Relaxed structures from a DFT study of these cases:
- an O vacancy with added H near the interface of amorphous HfO2 on amorphous In3GaZn2O8
- an O vacancy near the interface of amorphous HfO2 on amorphous In3GaZn2O8

They can include metastable forms and reference structures, such as a clean host or a free molecule. Learned potentials proposed many of the starting structures, and made any amorphous part.

A periodic cell (Ga10HHf40In30O159Zn20, charge +3), relaxed in r2SCAN:
260
Lattice="11 0 0 0 11 0 0 0 26.6804" pbc="T T T"
O 4.375 5.73 0.345
In 1.742 9.258 0.297
O 5.105 10.978 0.51
Ga 0.844 4.082 0.746
O 3.49 8.251 0.738
O 10.518 5.389 0.91
In 9.632 1.83 0.952
Zn 5.084 1.854 1.066
O 0.422 7.776 1.134
O 7.001 5.284 1.431
Zn 6.918 7.38 1.444
O 7.445 9.649 1.495
O 8.868 7.334 1.596
In 9.641 9.382 1.808
O 0.579 2.614 1.905
O 0.723 10.195 1.938
In 1.868 0.95 2.038
O 1.948 5.03 2.006
In 4.868 9.49 1.974
In 3.67 6.486 2.122
Zn 7.241 0.392 2.311
In 8.886 5.253 2.322
O 3.572 2.155 2.387
Ga 0.747 6.448 2.414
O 9.258 0.399 2.477
O 6.4 2.238 2.525
Zn 5.926 4.096 2.462
O 9.134 3.188 2.741
O 5.397 7.592 2.776
O 3.147 10.401 2.958
Zn 3.025 3.773 3.299
O 2.135 7.308 3.322
O 4.596 4.995 3.485
O 5.803 10.674 3.555
O 10.53 5.872 3.669
Zn 4.305 0.884 3.774
In 1.587 9.222 3.755
Zn 7.768 2.405 3.936
In 10.979 3.414 3.944
O 10.303 9.066 3.907
O 0.71 1.288 4.219
O 7.905 5.611 4.22
In 9.989 0.115 4.503
In 5.786 6.551 4.652
In 9.261 7.354 4.663
O 1.858 3.828 4.837
O 8.036 0.651 4.914
O 7.299 8.05 4.921
In 6.657 9.904 5.32
O 3.539 1.376 5.423
O 7.056 3.063 5.632
O 9.791 3.644 5.627
Ga 8.084 4.626 5.82
O 3.883 6.866 5.75
O 1.903 9.169 5.824
In 1.573 1.376 6.163
In 2.617 5.235 6.178
O 6.308 5.441 6.33
O 4.768 9.69 6.383
O 10.755 0.075 6.496
O 9.906 7.955 6.546
Ga 3.418 8.414 6.6
Ga 4.26 0.421 6.82
Zn 5.48 3.552 6.786
In 7.637 1.408 6.891
Zn 0.328 9.19 6.941
O 7.497 10.343 7.193
O 5.582 1.546 7.389
O 8.795 5.325 7.427
O 1.01 5.545 7.417
O 3.787 4.131 7.451
In 10.556 4.005 7.629
O 2.737 0.418 7.835
O 0.848 2.322 7.919
Ga 9.123 7.079 7.908
O 9.079 2.29 8.041
Zn 6.454 6.015 8.118
O 2.978 8.086 8.427
In 10.35 0.573 8.512
O 6.345 4.025 8.747
O 7.522 7.565 8.734
Zn 1.389 6.663 8.943
O 0.548 9.739 8.864
In 7.023 9.678 9.063
Zn 2.145 2.056 9.331
O 10.388 6.991 9.26
Zn 5.406 1.319 9.369
In 2.668 9.973 9.401
In 4.343 4.452 9.457
O 4.929 10.393 9.608
O 7.272 1.135 9.714
In 8.022 3.267 9.66
O 5.301 6.403 9.713
O 9.08 9.98 9.695
O 10.007 4.213 9.79
O 4.009 2.468 9.915
O 2.67 5.597 10.164
Ga 10.53 8.75 10.216
O 10.397 1.202 10.476
In 3.688 7.379 10.589
O 2.319 0.524 10.718
O 1.302 7.845 10.731
Ga 9.734 5.862 10.75
In 6.925 7.073 11.003
O 7.899 5.233 11.078
In 8.538 0.459 11.212
O 1.624 2.992 11.173
O 6.63 9.132 11.161
O 9.109 7.595 11.269
In 10.582 3.017 11.579
O 3.486 9.162 11.596
Ga 5.111 10.155 11.565
Zn 0.738 0.351 11.734
O 8.467 2.627 11.767
In 3.556 1.952 11.937
In 2.031 4.824 12.036
O 10.802 9.652 12.023
O 4.019 4.055 12.203
O 10.762 5.192 12.208
O 5.465 0.935 12.253
O 5.139 6.832 12.426
Zn 7.626 4.06 12.595
In 1.391 8.361 12.747
In 9.098 8.627 13.041
O 10.796 1.433 13.104
O 8.201 10.613 13.088
Ga 4.877 5.223 13.278
O 2.187 6.446 13.448
O 2.602 1.014 13.569
O 5.196 9.929 13.666
O 6.414 4.381 13.898
O 7.533 7.6 13.854
O 10.697 7.583 13.903
Zn 5.695 8.08 13.87
O 1.172 3.865 13.953
Hf 6.354 0.513 14.212
Zn 9.759 0.197 14.286
Hf 0.168 5.673 14.298
Zn 3.377 10.383 14.321
Hf 1.142 1.965 14.625
O 2.237 8.8 14.659
O 4.214 5.346 15.031
O 5.176 1.986 15.1
O 9.409 5.346 15.212
O 8.155 0.758 15.298
H 9.465 1.975 15.289
Zn 7.926 6.678 15.433
Hf 3.052 7.035 15.405
O 0.385 10.956 15.356
O 10.226 2.556 15.494
O 4.844 8.015 15.648
Hf 5.676 3.962 15.83
O 1.311 6.047 15.982
O 5.942 10.819 16.149
O 2.341 2.332 16.218
O 3.093 10.726 16.268
O 7.365 2.902 16.457
O 6.79 5.492 16.5
Hf 9.106 3.917 16.634
Hf 1.328 9.783 16.676
Hf 4.287 1.219 16.87
O 7.635 7.976 16.975
Hf 5.785 8.982 17.169
Hf 7.75 0.951 17.286
O 2.512 7.909 17.32
O 4.477 3.462 17.351
O 10.756 8.249 17.356
O 0.1 4.194 17.542
O 9.441 10.755 17.648
Hf 2.01 3.356 17.883
Hf 0.855 6.597 17.927
O 9.202 2.206 18.19
O 8.719 4.939 18.23
O 5.905 1.325 18.287
Hf 9.01 8.848 18.332
Hf 7.011 6.135 18.427
O 1.248 10.73 18.434
O 5.325 7.461 18.456
O 4.495 9.965 18.488
O 7.202 10.064 18.49
O 3.316 1.874 18.662
O 2.228 5.187 18.791
O 0.856 2.213 19.093
Hf 10.46 0.622 19.225
O 5.988 4.808 19.328
Hf 5.193 3.019 19.477
Hf 10.123 3.758 19.48
O 8.334 7.288 19.527
Hf 3.659 8.223 19.465
O 10.729 5.917 19.574
O 1.525 7.717 19.717
O 10.047 9.521 19.947
Hf 5.908 10.767 20.037
Hf 2.48 0.716 20.126
O 6.801 2.426 20.487
O 4.493 1.075 20.723
O 9.814 2.002 20.68
O 8.706 4.54 20.702
O 3.645 6.627 20.72
O 2.687 9.749 20.731
Hf 1.566 5.775 20.759
O 5.062 9.095 20.897
O 0.601 0.223 20.995
O 0.5 4.013 21.075
O 4.265 3.727 21.154
Hf 9.301 6.382 21.188
Hf 0.682 9.113 21.227
O 7.341 10.663 21.369
O 2.272 1.948 21.741
O 0.134 7.01 21.899
Hf 7.51 3.47 21.976
Hf 0.275 2.139 22.138
O 8.034 7.638 22.116
Hf 4.437 5.518 22.283
O 6.444 5.2 22.383
O 2.286 5.654 22.614
Hf 3.909 9.15 22.639
Hf 4.146 2.171 22.679
Hf 8.198 9.554 22.693
O 1.97 8.593 22.828
O 10.223 9.424 22.784
O 4.196 0.051 23.118
O 8.899 5.394 23.073
O 6.205 2.362 23.226
O 8.94 2.618 23.246
O 4.836 7.392 23.282
O 4.062 4.059 23.649
O 0.596 0.684 23.733
O 0.464 3.265 23.829
Hf 7.282 6.598 23.829
Hf 1.37 6.907 23.897
O 7.281 8.66 24.289
O 8.632 10.94 24.253
O 3.221 1.844 24.569
Hf 9.749 4.218 24.55
Hf 7.532 1.71 24.678
Hf 10.511 10.254 24.721
O 6.143 0.2 24.917
O 10.947 5.92 24.921
O 3.77 9.202 24.86
O 5.766 5.796 24.996
O 2.82 6.325 25.095
Hf 4.138 0.127 25.278
Hf 1.192 1.893 25.292
O 0.603 8.517 25.255
O 8.05 3.524 25.455
O 8.421 6.258 25.5
Hf 3.878 4.31 25.625
Hf 4.514 7.386 25.622
Hf 7.281 9.907 26.108
O 10.863 0.556 26.219
O 10.604 3.118 26.194
O 9.295 9.153 26.224
O 5.315 3.127 26.34
O 2.179 3.513 26.289
Zn 6.771 4.679 26.307
Hf 10.037 7.118 26.375
O 2.404 0.31 26.521
O 7.938 0.974 26.635
O 6.062 8.286 26.586

A periodic cell (Ga10HHf40In30O159Zn20, charge +2, net moment 1 μB), relaxed in r2SCAN:
260
Lattice="11 0 0 0 11 0 0 0 26.6804" pbc="T T T"
O 4.389 5.695 0.349
In 1.752 9.229 0.301
O 5.105 10.962 0.507
Ga 0.85 4.058 0.744
O 3.502 8.221 0.735
O 10.517 5.359 0.912
In 9.639 1.81 0.964
Zn 5.087 1.841 1.056
O 0.448 7.737 1.131
O 7.009 5.268 1.443
Zn 6.933 7.371 1.443
O 7.453 9.625 1.482
O 8.883 7.315 1.582
In 9.637 9.363 1.825
O 0.568 2.593 1.902
O 0.715 10.165 1.931
In 1.853 0.925 2.043
O 1.959 5.007 2.003
In 4.867 9.47 1.967
In 3.683 6.461 2.124
Zn 7.244 0.388 2.278
O 3.559 2.138 2.348
In 8.893 5.245 2.339
Ga 0.765 6.423 2.42
O 9.25 0.381 2.491
O 6.381 2.227 2.543
Zn 5.929 4.09 2.482
O 9.117 3.174 2.767
O 5.409 7.573 2.767
O 3.143 10.38 2.951
Zn 3.024 3.739 3.29
O 2.15 7.285 3.336
O 4.591 4.979 3.509
O 5.813 10.665 3.525
Zn 4.324 0.883 3.731
O 10.55 5.852 3.675
In 1.582 9.204 3.763
O 10.305 9.057 3.929
Zn 7.741 2.384 3.972
In 10.951 3.414 3.954
O 0.669 1.289 4.223
O 7.94 5.61 4.246
In 9.964 0.103 4.539
In 5.822 6.567 4.653
In 9.289 7.344 4.71
O 1.851 3.784 4.832
O 7.328 8.073 4.883
O 8.031 0.675 4.97
In 6.664 9.922 5.301
O 3.524 1.395 5.352
O 7.099 3.065 5.686
O 9.829 3.719 5.685
O 3.918 6.888 5.755
O 1.878 9.137 5.833
Ga 8.121 4.63 5.863
In 1.564 1.461 6.138
In 2.627 5.259 6.086
O 6.367 5.467 6.329
O 4.762 9.697 6.374
O 10.74 0.107 6.544
O 9.966 7.91 6.599
Ga 3.413 8.431 6.59
Zn 5.483 3.567 6.748
Ga 4.221 0.432 6.751
In 7.604 1.404 7.011
Zn 0.317 9.237 6.966
O 7.481 10.316 7.17
O 5.519 1.556 7.345
O 1.007 5.575 7.33
O 3.782 4.167 7.384
O 8.801 5.323 7.572
O 2.675 0.433 7.73
In 10.594 4.043 7.683
O 0.839 2.357 7.941
Ga 9.243 7.079 8.023
O 9.068 2.368 8.127
Zn 6.601 6.038 8.098
O 2.949 8.138 8.448
In 10.36 0.652 8.547
O 6.339 3.975 8.682
Zn 1.464 6.686 8.795
O 7.631 7.617 8.777
O 0.505 9.731 8.94
In 6.926 9.734 9.041
Zn 5.323 1.401 9.334
In 2.592 10.1 9.348
Zn 2.06 2.181 9.409
In 4.362 4.51 9.372
O 10.568 7.133 9.392
O 7.141 0.94 9.537
In 8.095 3.543 9.634
O 5.442 6.346 9.647
O 4.705 10.483 9.64
O 8.971 10.056 9.71
O 3.947 2.56 9.892
O 10.187 4.346 9.94
O 2.746 5.844 10.083
Ga 10.282 8.862 10.204
In 4.001 7.515 10.432
O 10.369 1.195 10.532
O 2.277 0.616 10.732
O 7.971 5.309 10.951
Ga 9.896 5.936 11.021
In 7.021 7.104 11.017
O 6.236 9.002 10.98
In 8.383 0.599 11.155
O 1.582 3.114 11.172
O 9.078 7.703 11.373
O 3.148 9.051 11.506
O 8.334 2.663 11.591
Ga 4.909 10.206 11.555
In 10.536 3.012 11.68
Zn 0.712 0.328 11.77
In 3.541 2.024 11.936
In 2.154 4.954 11.915
O 0.53 6.33 11.939
O 0.012 9.488 11.876
O 4.072 4.114 12.142
O 5.402 0.938 12.216
O 5.211 6.823 12.398
Zn 7.862 4.225 12.614
In 1.465 8.301 12.826
O 9.782 4.768 12.866
O 7.998 10.625 12.943
O 10.833 1.423 13.127
In 9.154 8.816 13.162
Ga 4.955 5.221 13.271
O 2.617 1.052 13.566
O 2.371 6.511 13.579
O 5.035 9.89 13.565
O 1.277 3.985 13.791
Zn 5.697 8.088 13.837
O 6.503 4.383 13.858
O 7.566 7.699 13.885
Hf 0.264 5.795 14.101
O 10.684 7.741 14.09
Hf 6.318 0.41 14.16
H 9.169 4.971 14.365
Zn 3.293 10.426 14.389
Hf 1.216 2.142 14.605
Zn 9.794 0.749 14.681
O 2.241 8.798 14.802
O 4.277 5.289 15.032
O 5.227 1.957 15.051
O 8.063 0.476 15.332
O 9.403 5.354 15.261
O 0.481 0.039 15.427
O 10.384 2.557 15.439
Zn 7.853 6.726 15.456
Hf 3.115 6.977 15.482
O 4.901 7.981 15.638
Hf 5.76 3.926 15.786
O 1.277 6.04 15.957
O 5.843 10.749 16.116
O 2.435 2.424 16.192
O 3.091 10.757 16.337
O 7.45 2.821 16.394
O 6.757 5.501 16.494
Hf 9.264 3.686 16.623
Hf 1.323 9.79 16.654
Hf 4.342 1.224 16.836
O 7.671 7.952 17.005
Hf 5.808 8.931 17.189
Hf 7.764 0.876 17.283
O 4.615 3.414 17.352
O 2.586 7.8 17.409
O 10.799 8.221 17.39
O 0.166 4.153 17.592
O 9.483 10.712 17.66
Hf 2.053 3.325 17.916
Hf 0.882 6.55 17.91
O 8.769 4.872 18.147
O 9.264 2.148 18.166
O 5.943 1.27 18.276
Hf 9.052 8.805 18.344
Hf 7.08 6.054 18.422
O 5.363 7.403 18.464
O 4.527 9.896 18.521
O 7.23 10.034 18.478
O 1.276 10.689 18.477
O 3.359 1.847 18.654
O 2.27 5.149 18.809
O 0.896 2.168 19.115
Hf 10.499 0.575 19.241
O 6.043 4.765 19.363
Hf 3.675 8.162 19.447
Hf 5.243 2.976 19.468
Hf 10.149 3.738 19.49
O 8.377 7.242 19.528
O 10.754 5.879 19.581
O 1.536 7.681 19.753
O 10.061 9.491 19.973
Hf 5.928 10.712 20.041
Hf 2.511 0.671 20.108
O 6.848 2.378 20.481
O 4.528 1.036 20.717
O 9.841 1.974 20.682
O 8.708 4.521 20.676
O 3.667 6.582 20.726
O 2.724 9.708 20.739
Hf 1.589 5.751 20.764
O 5.104 9.051 20.92
O 0.635 0.186 21.013
O 0.516 3.986 21.086
O 4.305 3.684 21.151
Hf 9.328 6.35 21.192
Hf 0.716 9.078 21.232
O 7.38 10.627 21.358
O 2.303 1.916 21.728
O 0.152 6.974 21.919
Hf 7.534 3.438 21.971
Hf 0.311 2.105 22.132
O 8.058 7.605 22.117
Hf 4.46 5.478 22.277
O 6.465 5.165 22.391
O 2.308 5.62 22.62
Hf 3.936 9.115 22.633
Hf 4.167 2.135 22.672
Hf 8.224 9.522 22.689
O 1.994 8.558 22.835
O 10.245 9.392 22.796
O 4.214 0.019 23.116
O 8.915 5.351 23.064
O 6.225 2.331 23.218
O 8.948 2.587 23.251
O 4.855 7.35 23.289
O 4.079 4.023 23.647
O 0.616 0.653 23.737
O 0.479 3.231 23.826
Hf 7.296 6.566 23.826
Hf 1.386 6.874 23.897
O 7.295 8.631 24.281
O 8.643 10.911 24.258
O 3.235 1.814 24.567
Hf 9.764 4.188 24.55
Hf 7.542 1.686 24.68
Hf 10.525 10.226 24.725
O 6.155 0.174 24.916
O 10.964 5.887 24.924
O 3.791 9.169 24.858
O 5.785 5.764 25.002
O 2.836 6.289 25.098
Hf 4.147 0.096 25.275
Hf 1.203 1.863 25.295
O 0.617 8.486 25.257
O 8.062 3.5 25.456
O 8.441 6.231 25.49
Hf 3.89 4.279 25.621
Hf 4.529 7.353 25.619
Hf 7.298 9.877 26.097
O 10.867 0.535 26.221
O 10.613 3.091 26.189
O 9.309 9.125 26.221
O 5.337 3.098 26.322
O 2.189 3.487 26.289
Zn 6.786 4.653 26.319
Hf 10.053 7.092 26.377
O 2.406 0.276 26.51
O 7.943 0.953 26.643
O 6.077 8.26 26.573

A periodic cell (Ga10HHf40In30O159Zn20, charge +1), relaxed in r2SCAN:
260
Lattice="11 0 0 0 11 0 0 0 26.6804" pbc="T T T"
O 4.348 5.743 0.332
In 1.722 9.255 0.27
O 5.083 10.998 0.502
Ga 0.839 4.088 0.736
O 3.474 8.263 0.723
O 10.505 5.395 0.904
In 9.629 1.837 0.95
Zn 5.086 1.867 1.075
O 0.396 7.793 1.13
O 7.005 5.293 1.424
Zn 6.904 7.38 1.418
O 7.413 9.666 1.484
O 8.85 7.344 1.589
In 9.615 9.388 1.794
O 0.587 2.615 1.902
O 0.702 10.219 1.903
In 1.883 0.958 1.991
O 1.942 5.056 1.974
In 4.87 9.506 1.96
In 3.658 6.506 2.115
Zn 7.228 0.411 2.319
In 8.885 5.261 2.335
O 3.58 2.159 2.406
Ga 0.732 6.457 2.404
O 9.241 0.405 2.471
O 6.43 2.267 2.505
Zn 5.927 4.112 2.457
O 9.149 3.196 2.749
O 5.389 7.607 2.756
O 3.134 10.411 2.925
Zn 3.029 3.797 3.28
O 2.114 7.339 3.295
O 4.601 5.018 3.465
O 5.782 10.702 3.551
O 10.51 5.91 3.663
In 1.542 9.251 3.701
Zn 4.248 0.863 3.823
O 10.269 9.082 3.887
Zn 7.762 2.445 3.957
In 10.998 3.386 3.973
O 0.699 1.271 4.247
O 7.89 5.617 4.23
In 9.954 0.122 4.504
In 5.772 6.578 4.655
In 9.244 7.37 4.667
O 1.861 3.934 4.779
O 8.011 0.688 4.92
O 7.289 8.089 4.877
In 6.646 9.937 5.324
O 3.502 1.338 5.481
O 9.78 3.631 5.625
O 7.044 3.095 5.66
O 3.841 6.91 5.67
Ga 8.081 4.648 5.845
O 1.864 9.313 5.757
In 1.545 1.15 6.213
In 2.614 5.258 6.2
O 4.759 9.701 6.346
O 6.312 5.504 6.353
O 10.668 0.026 6.506
Ga 3.363 8.465 6.52
O 9.913 7.922 6.551
Ga 4.265 0.409 6.892
In 7.644 1.435 6.926
Zn 5.49 3.583 6.852
Zn 0.33 9.159 6.966
O 7.498 10.36 7.194
O 5.583 1.564 7.395
O 8.819 5.299 7.439
O 1.009 5.523 7.445
O 3.817 4.222 7.492
In 10.58 3.962 7.638
O 2.743 0.307 7.9
O 0.849 2.239 7.907
Ga 9.156 7.034 7.931
O 9.082 2.306 8.084
Zn 6.366 6.058 8.155
O 2.839 8.092 8.258
In 10.32 0.557 8.545
O 7.544 7.554 8.734
O 6.334 4.069 8.779
Zn 1.469 6.72 8.935
O 0.508 9.743 8.857
In 7.042 9.675 9.072
Zn 2.161 1.926 9.317
O 10.418 6.99 9.285
Zn 5.436 1.317 9.393
In 4.326 4.459 9.54
In 2.653 9.796 9.509
O 5.008 10.382 9.57
O 7.298 1.186 9.717
In 8.008 3.338 9.741
O 9.067 9.991 9.737
O 10.054 4.215 9.771
O 5.279 6.439 9.801
O 4.006 2.434 9.871
O 2.664 5.673 10.193
Ga 10.521 8.765 10.242
O 10.44 1.133 10.52
O 2.329 0.446 10.742
O 1.308 8 10.727
Ga 9.804 5.854 10.777
In 7.016 7.069 10.949
O 1.677 2.963 11.118
O 7.985 5.236 11.094
In 3.779 7.206 11.1
In 8.526 0.523 11.247
O 6.693 9.119 11.186
O 9.173 7.603 11.328
In 10.628 2.985 11.5
O 3.582 9.168 11.549
Ga 5.172 10.145 11.53
Zn 0.783 0.323 11.837
O 8.511 2.684 11.782
In 3.559 1.94 11.912
O 4.103 4.1 12.033
In 2.059 4.805 12.029
O 5.455 0.907 12.235
O 10.87 5.123 12.19
O 10.794 9.655 12.155
O 5.448 6.762 12.525
In 1.248 8.206 12.812
Zn 8.041 4.243 12.86
O 10.827 1.502 13.132
O 2.674 6.619 13.15
In 9.143 8.67 13.11
O 8.18 10.693 13.099
Ga 5.003 5.108 13.247
O 2.586 1.053 13.57
O 5.18 9.897 13.683
O 6.397 4.06 13.81
O 1.493 3.928 13.868
O 10.668 7.286 13.89
H 8.927 5.053 13.965
Zn 5.8 8.074 13.957
Hf 6.337 0.469 14.208
O 7.658 7.835 14.171
Zn 3.325 10.372 14.28
Zn 9.699 0.499 14.378
Hf 10.961 5.282 14.412
Hf 1.143 2.087 14.644
O 2.136 8.799 14.664
O 4.335 5.334 14.995
O 5.149 1.937 15.107
O 10.419 3.299 15.192
Hf 3.075 6.998 15.318
O 8.089 0.632 15.36
O 0.356 0.125 15.454
Zn 8.282 6.768 15.559
O 4.821 8.001 15.656
Hf 5.75 3.904 15.775
O 1.44 5.864 15.812
O 9.864 5.815 16.154
O 3.073 10.711 16.249
O 5.893 10.789 16.178
O 2.339 2.339 16.256
O 7.065 5.357 16.389
O 7.369 2.81 16.471
Hf 1.303 9.772 16.636
Hf 9.097 3.886 16.655
Hf 4.293 1.188 16.86
O 7.591 7.923 17.072
O 2.407 7.832 17.233
Hf 5.767 8.946 17.18
Hf 7.746 0.907 17.297
O 4.535 3.425 17.325
O 10.724 8.266 17.337
O 0.135 4.141 17.651
Hf 0.649 6.423 17.653
O 9.43 10.705 17.682
Hf 2.046 3.346 17.923
O 9.32 2.166 18.068
O 5.908 1.28 18.315
O 8.623 4.734 18.376
Hf 7.035 6.079 18.352
O 5.268 7.403 18.412
Hf 9.005 8.815 18.36
O 1.271 10.67 18.445
O 4.454 9.926 18.488
O 7.186 10.021 18.512
O 3.354 1.872 18.677
O 2.185 5.243 18.707
O 0.916 2.145 19.127
Hf 10.498 0.58 19.201
O 5.929 4.831 19.283
Hf 5.22 3.008 19.441
Hf 3.585 8.178 19.394
Hf 10.112 3.712 19.494
O 10.686 5.909 19.528
O 8.304 7.214 19.52
O 1.487 7.752 19.74
O 10.012 9.495 19.985
Hf 5.882 10.707 20.031
Hf 2.493 0.693 20.108
O 6.839 2.485 20.468
O 9.82 1.948 20.649
O 4.514 1.058 20.73
Hf 1.533 5.814 20.651
O 3.62 6.601 20.666
O 2.704 9.733 20.74
O 8.786 4.497 20.823
O 5.055 9.043 20.883
O 0.616 0.196 20.992
O 0.53 3.993 21.04
O 4.279 3.703 21.134
Hf 9.285 6.376 21.17
Hf 0.69 9.091 21.206
O 7.312 10.673 21.374
O 2.284 1.923 21.733
O 0.099 7.001 21.891
Hf 7.472 3.497 21.995
Hf 0.294 2.131 22.095
O 8.016 7.644 22.103
Hf 4.396 5.508 22.231
O 6.413 5.225 22.366
O 2.257 5.658 22.545
Hf 3.899 9.139 22.604
Hf 4.146 2.158 22.657
Hf 8.194 9.556 22.672
O 1.96 8.577 22.826
O 10.212 9.416 22.793
O 4.197 0.037 23.11
O 8.856 5.422 23.122
O 6.189 2.363 23.239
O 8.916 2.621 23.246
O 4.811 7.38 23.27
O 4.035 4.059 23.623
O 0.596 0.68 23.719
O 0.45 3.255 23.803
Hf 7.25 6.618 23.818
Hf 1.347 6.88 23.847
O 8.621 10.945 24.244
O 7.262 8.681 24.27
Hf 9.741 4.205 24.527
O 3.216 1.839 24.554
Hf 7.529 1.714 24.676
Hf 10.502 10.254 24.7
O 6.135 0.207 24.915
O 10.923 5.915 24.911
O 3.747 9.202 24.854
O 5.745 5.79 24.992
O 2.803 6.312 25.058
O 0.582 8.51 25.242
Hf 4.129 0.123 25.261
Hf 1.183 1.896 25.271
O 8.049 3.529 25.46
O 8.372 6.314 25.523
Hf 3.875 4.315 25.601
Hf 4.485 7.386 25.606
Hf 7.271 9.912 26.093
O 10.852 0.57 26.2
O 10.603 3.127 26.187
O 9.282 9.166 26.22
O 5.307 3.14 26.341
O 2.175 3.514 26.276
Zn 6.773 4.697 26.297
Hf 10.018 7.118 26.361
O 2.391 0.315 26.505
O 7.936 0.98 26.628
O 6.044 8.292 26.562
